Relaxed crystal structures

Cm2NiRu3 (R-3m), relaxed in r2SCAN:
{"group": "R-3m", "cell": {"a": 5.251, "c": 13.064}, "sites": [["Cm", "6c", 0, 0, 0.3765], ["Ni", "3a", 0, 0, 0], ["Ru", "9d", 0.5, 0, 0.5]]}

Co3NiB2 (Fmm2), relaxed in r2SCAN:
{"group": "Fmm2", "cell": {"a": 4.189, "b": 6.919, "c": 7.148}, "sites": [["Ni", "4a", 0, 0, 0.168], ["Co", "4a", 0, 0, 0.8408], ["Co", "8c", 0, 0.3293, 0.002], ["B", "8b", 0.25, 0.25, 0.2522]]}

Co2NiB3 (P21/m), relaxed in r2SCAN:
{"group": "P2_1/m", "cell": {"a": 7.96, "b": 3.007, "c": 3.883, "beta": 97.65}, "sites": [["Ni", "2e", 0.9545, 0.25, 0.737], ["Co", "2e", 0.287, 0.25, 0.5677], ["Co", "2e", 0.6161, 0.25, 0.9057], ["B", "2e", 0.1957, 0.25, 0.0434], ["B", "2e", 0.8485, 0.25, 0.214], ["B", "2e", 0.5208, 0.25, 0.3815]]}

W2NiB3 (Cmcm), relaxed in r2SCAN:
{"group": "Cmcm", "cell": {"a": 3.115, "b": 24.355, "c": 3.05}, "sites": [["Ni", "4c", 0, 0.0416, 0.25], ["W", "4c", 0, 0.388, 0.25], ["W", "4c", 0, 0.7139, 0.25], ["B", "4c", 0, 0.4798, 0.25], ["B", "4c", 0, 0.1397, 0.25], ["B", "4c", 0, 0.8174, 0.25]]}

Fe2NiB3 (P21/m), relaxed in r2SCAN:
{"group": "P2_1/m", "cell": {"a": 8.289, "b": 2.929, "c": 4.014, "beta": 97.95}, "sites": [["Ni", "2e", 0.95, 0.25, 0.7355], ["Fe", "2e", 0.2895, 0.25, 0.567], ["Fe", "2e", 0.6182, 0.25, 0.916], ["B", "2e", 0.1872, 0.25, 0.0331], ["B", "2e", 0.8589, 0.25, 0.2171], ["B", "2e", 0.524, 0.25, 0.3923]]}

NiBe2B3 (P21/m), relaxed in r2SCAN:
{"group": "P2_1/m", "cell": {"a": 8.068, "b": 3.008, "c": 3.838, "beta": 106.63}, "sites": [["Ni", "2e", 0.9495, 0.25, 0.7212], ["Be", "2e", 0.2315, 0.25, 0.608], ["Be", "2e", 0.5871, 0.25, 0.9305], ["B", "2e", 0.2305, 0.25, 0.1065], ["B", "2e", 0.8372, 0.25, 0.1456], ["B", "2e", 0.4555, 0.25, 0.4046]]}

Li2NiB3 (P21/m), no spin, relaxed in r2SCAN:
{"group": "P2_1/m", "cell": {"a": 9.94, "b": 3.091, "c": 3.812, "beta": 96.21}, "sites": [["Ni", "2e", 0.9481, 0.25, 0.7381], ["Li", "2e", 0.2633, 0.25, 0.46], ["Li", "2e", 0.6211, 0.25, 1.0244], ["B", "2e", 0.1471, 0.25, -0.091], ["B", "2e", 0.8561, 0.25, 0.2041], ["B", "2e", 0.4968, 0.25, 0.4946]]}

Co2NiB3 (Cmcm), relaxed in r2SCAN:
{"group": "Cmcm", "cell": {"a": 8.649, "b": 7.176, "c": 2.988}, "sites": [["Ni", "4c", 0, 0.1427, 0.25], ["Co", "8g", 0.3324, 0.1413, 0.25], ["B", "4c", 0, 0.4316, 0.25], ["B", "8g", 0.329, 0.4267, 0.25]]}

Co2NiB3 (P21/m), relaxed in PBE:
{"group": "P2_1/m", "cell": {"a": 8.043, "b": 3.024, "c": 3.915, "beta": 97.66}, "sites": [["Ni", "2e", 0.9545, 0.25, 0.7372], ["Co", "2e", 0.2866, 0.25, 0.5667], ["Co", "2e", 0.6162, 0.25, 0.9063], ["B", "2e", 0.1957, 0.25, 0.0413], ["B", "2e", 0.8479, 0.25, 0.2127], ["B", "2e", 0.5204, 0.25, 0.3829]]}
